Relaxed surfaces of Al2AsP (Pmc21)

Miller indices refer to the conventional cell with roughly a = 3.9 Å, b = 6.8 Å, c = 6.5 Å. A slab's termination, or an adsorbate's site, needn't be the most stable one. Unless it was free, the lattice is the bulk crystal's, which may come from another functional.

A (010) slab (8 Al, 4 As and 4 P atoms), relaxed in r2SCAN:
16
Lattice="3.9354 0 0 0 6.4668 0 0 0 25.2684" pbc="T T F"
As 0 3.961 6.736
Al 0 6.177 7.504
Al 1.968 3.327 8.042
P 1.968 0.872 8.099
P 1.968 4.085 10.326
Al 1.968 0.004 10.351
Al 0 3.334 11.43
As 0 0.871 11.502
Al 0 0.101 13.838
As 0 4.105 13.767
P 1.968 0.852 14.943
Al 1.968 3.238 14.917
Al 1.968 0.094 17.226
P 1.968 4.105 17.17
Al 0 2.944 17.764
As 0 0.727 18.533

A (010) slab (8 Al, 4 As and 4 P atoms), relaxed in r2SCAN:
16
Lattice="3.9354 0 0 0 6.4668 0 0 0 25.3703" pbc="T T F"
P 1.968 3.973 6.82
Al 1.968 6.11 7.502
Al 0 3.393 8.001
As 0 0.886 8.124
As 0 4.079 10.395
Al 0 0.072 10.49
P 1.968 0.862 11.571
Al 1.968 3.254 11.576
Al 1.968 0.02 13.794
P 1.968 4.096 13.8
Al 0 3.306 14.881
As 0 0.846 14.975
As 0 4.119 17.246
Al 0 0.159 17.369
Al 1.968 2.877 17.869
P 1.968 0.739 18.551

A (110) slab (12 Al, 6 As and 6 P atoms), relaxed in r2SCAN:
24
Lattice="6.4668 0 0 0 7.8728 0 0 0 21.9194" pbc="T T F"
As 0.744 3.939 6.711
P 0.765 7.871 6.846
Al 2.915 0.043 7.506
Al 2.943 3.89 7.514
Al 0.096 1.946 7.989
Al 0.187 5.926 8.049
P 4.121 1.952 8.127
As 4.138 5.916 8.104
Al 3.336 1.925 10.417
As 0.867 1.963 10.352
P 0.87 5.914 10.368
Al 3.261 5.946 10.448
Al 0.103 3.98 11.502
Al 0.027 7.833 11.471
As 4.1 3.942 11.567
P 4.104 7.864 11.552
P 0.888 3.953 13.792
As 0.905 7.862 13.815
Al 3.329 3.959 13.93
Al 3.421 7.852 13.87
Al 6.177 2.016 14.405
Al 6.149 5.863 14.413
P 3.999 5.907 15.073
As 3.978 1.967 15.208

A (100) slab (12 Al, 6 As and 6 P atoms), relaxed in r2SCAN with the first 8 atoms held:
24
Lattice="6.4668 0 0 0 6.8186 0 0 0 23.7586" pbc="T T F"
P 4.04 1.123 10.895
Al 6.426 1.093 10.895
P 0.807 5.695 10.895
Al 3.192 5.725 10.895
Al 3.268 2.227 12.863
As 0.81 2.265 12.863
Al 0.035 4.592 12.863
As 4.043 4.554 12.863
P 3.987 1.217 6.853
P 0.753 5.602 6.853
Al 6.169 0.746 7.398
Al 2.936 6.073 7.398
Al 3.287 2.193 8.88
As 0.809 2.281 8.905
As 4.043 4.538 8.905
Al 0.053 4.626 8.88
P 4.049 1.112 14.826
P 0.815 5.707 14.826
Al 6.457 1.134 14.914
Al 3.224 5.684 14.914
Al 3.011 2.607 16.316
Al 6.244 4.211 16.316
As 0.765 2.147 17.011
As 3.999 4.672 17.011

A (120) slab (16 Al, 8 As and 8 P atoms), relaxed in r2SCAN:
32
Lattice="6.4668 0 0 0 10.4136 0 0 0 23.3486" pbc="T T F"
P 0.813 0.799 6.852
As 4.044 8.801 7.221
Al 2.989 0.503 7.511
Al 6.292 9.383 7.817
As 0.765 4.557 7.953
Al 0.095 2.278 8.551
P 4.124 2.203 8.677
Al 2.966 4.237 8.713
P 0.861 8.156 9.537
Al 3.265 8.239 9.479
Al 0.128 5.893 9.898
As 4.113 5.969 9.939
Al 3.347 1.432 10.834
As 0.869 1.482 10.778
Al 0.024 9.621 11.22
P 4.096 9.626 11.255
P 0.862 5.252 12.094
Al 3.258 5.257 12.129
Al 0.113 3.033 12.514
As 4.103 2.983 12.57
As 0.879 8.909 13.409
Al 3.362 8.986 13.451
P 4.095 6.722 13.812
Al 0.032 6.639 13.869
Al 6.2 0.227 14.635
P 0.89 2.262 14.671
Al 3.329 2.186 14.798
As 3.998 10.321 15.396
Al 3.059 5.495 15.531
Al 6.222 3.961 15.838
As 0.81 6.078 16.128
P 4.047 3.666 16.497

A (130) slab (24 Al, 12 As and 12 P atoms), relaxed in r2SCAN:
48
Lattice="6.4668 0 0 0 13.6339 0 0 0 23.8412" pbc="T T F"
As 4.035 2.17 6.785
As 0.8 11.517 6.768
P 0.817 4.594 6.891
P 4.049 8.984 6.869
Al 6.22 9.478 7.437
Al 3.026 10.96 7.447
Al 6.284 2.613 7.486
Al 3.01 4.211 7.473
Al 0.023 5.632 8.846
Al 3.259 1.202 8.903
Al 3.336 7.947 8.86
Al 0.107 12.483 8.92
P 0.855 1.124 8.98
P 4.09 5.677 8.953
As 0.859 7.944 8.954
As 4.091 12.521 8.975
Al 0.013 2.245 10.919
P 4.087 2.262 10.891
Al 3.324 4.528 10.919
As 0.855 4.551 10.904
As 4.089 9.091 10.926
P 0.854 11.365 10.918
Al 0.089 9.099 11.006
Al 3.246 11.396 11.002
Al 3.323 1.127 12.835
Al 0.012 12.464 12.839
As 0.856 1.135 12.915
Al 0.09 5.698 12.922
As 4.089 5.675 12.937
Al 3.247 7.981 12.922
P 4.088 12.495 12.923
P 0.853 7.964 12.951
As 4.092 2.282 14.888
P 0.856 4.549 14.888
Al 0.026 9.024 14.938
P 4.088 9.102 14.861
As 0.858 11.339 14.866
Al 3.34 11.377 14.921
Al 0.103 2.279 14.981
Al 3.256 4.594 14.995
Al 2.986 0.748 16.405
Al 6.244 6.015 16.368
Al 3.05 7.613 16.356
Al 6.259 12.9 16.394
P 0.815 1.242 16.972
P 4.05 5.632 16.95
As 0.801 8.056 17.057
As 4.034 12.343 17.073
